Relaxed structures: InAs/In0.8125Ga0.1875As0.0625P0.9375 on In0.81Al0.19As(001)

Each layer is strained to the substrate's lattice, and an alloy is one quasirandom cell.

Bulk In0.8125Ga0.1875As0.0625P0.9375, strained in its (001) plane (1 As, 3 Ga, 13 In and 15 P atoms), relaxed in r2SCAN+rVV10:
32
Lattice="8.4938 0 0 0 8.4938 0 0 0 11.1854" pbc="T T T"
In 0.04 4.286 0.699
In 4.206 4.289 0.679
In 4.204 8.446 0.685
In 0.037 8.454 0.707
P 6.362 4.263 2.054
P 6.37 8.474 2.085
P 2.131 4.353 2.175
P 2.117 8.378 2.206
In 2.147 2.135 3.497
In 6.351 2.139 3.489
Ga 2.112 6.344 3.525
In 6.384 6.35 3.514
P 4.146 6.368 4.809
P 4.24 2.122 4.931
P 0.1 6.272 4.887
As 0.014 2.225 5.01
Ga 0.043 4.335 6.325
In 4.214 4.288 6.294
In 0.037 8.414 6.323
In 4.206 8.451 6.295
P 6.472 4.275 7.587
P 2.032 4.358 7.704
P 6.363 8.483 7.671
P 2.127 8.386 7.788
In 2.103 2.143 9.067
In 6.393 2.149 9.058
Ga 2.106 6.355 9.07
In 6.382 6.357 9.066
P 0.102 6.372 10.401
P 4.14 6.356 10.365
P 0.011 2.122 10.518
P 4.237 2.131 10.48

A superlattice of the two layers (26 As, 4 Ga, 44 In and 22 P atoms), relaxed in r2SCAN:
96
Lattice="8.4938 0 0 0 8.4938 0 0 0 35.3214" pbc="T T T"
In 0.022 4.319 0.806
In 4.225 4.271 0.775
In 0.022 8.428 0.813
In 4.225 8.471 0.779
As 6.362 4.278 2.307
As 6.362 8.461 2.311
As 2.132 4.254 2.353
As 2.133 8.486 2.357
In 6.371 2.123 3.821
In 2.122 2.124 3.879
In 2.136 6.369 3.896
In 6.359 6.369 3.887
As 4.262 2.124 5.397
As 8.478 2.123 5.397
As 4.25 6.37 5.438
As 8.491 6.37 5.415
In 8.49 0.003 6.949
In 8.489 4.242 6.947
In 4.251 0.011 6.957
In 4.251 4.237 6.956
As 2.121 0.002 8.491
As 6.373 0.001 8.497
As 2.121 4.244 8.489
As 6.372 4.245 8.495
In 2.121 2.124 10.032
In 6.372 2.124 10.034
In 2.122 6.368 10.033
In 6.371 6.369 10.035
As 0 2.126 11.571
As 4.247 2.124 11.568
As 4.248 6.367 11.576
As 8.492 6.366 11.58
In 4.25 0.004 13.109
In 8.489 0.005 13.11
In 4.25 4.24 13.116
In 8.489 4.24 13.122
As 2.123 0.004 14.64
As 6.37 0.018 14.656
As 2.125 4.238 14.653
As 6.367 4.226 14.669
In 2.128 2.114 16.195
In 6.365 2.116 16.243
In 2.121 6.374 16.172
In 6.371 6.375 16.171
As 4.247 6.384 17.698
As 8.492 6.373 17.703
As 0.023 2.114 17.756
As 4.222 2.104 17.773
In 4.225 4.279 19.245
In 0.021 4.267 19.257
In 0.02 8.466 19.276
In 4.225 8.454 19.304
P 6.364 4.241 20.643
P 2.128 4.357 20.722
P 6.383 8.491 20.697
P 2.106 8.373 20.774
In 2.142 2.14 22.059
In 6.354 2.142 22.102
Ga 2.109 6.34 22.094
In 6.389 6.342 22.087
P 4.145 6.367 23.378
P 4.226 2.122 23.51
P 0.102 6.268 23.461
As 0.026 2.228 23.594
Ga 0.046 4.339 24.902
In 4.21 4.29 24.867
In 0.04 8.412 24.896
In 4.202 8.447 24.87
P 6.472 4.274 26.155
P 6.364 8.483 26.243
P 2.029 4.359 26.276
P 2.125 8.386 26.364
In 2.099 2.147 27.64
In 6.397 2.153 27.629
Ga 2.102 6.352 27.635
In 6.386 6.354 27.634
P 4.138 6.345 28.919
P 4.238 2.145 29.041
P 0.104 6.369 28.975
P 0.011 2.129 29.098
In 4.203 4.295 30.442
In 4.203 8.444 30.395
In 0.044 4.291 30.472
In 0.043 8.452 30.463
P 6.359 4.278 31.82
P 6.35 8.464 31.799
P 2.145 8.385 31.934
P 2.136 4.357 31.956
In 6.324 2.119 33.197
In 2.167 2.119 33.257
Ga 2.137 6.376 33.278
In 6.363 6.376 33.273
P 0.107 6.377 34.601
P 4.144 6.373 34.619
P 4.26 2.122 34.7
As 8.478 2.122 34.693
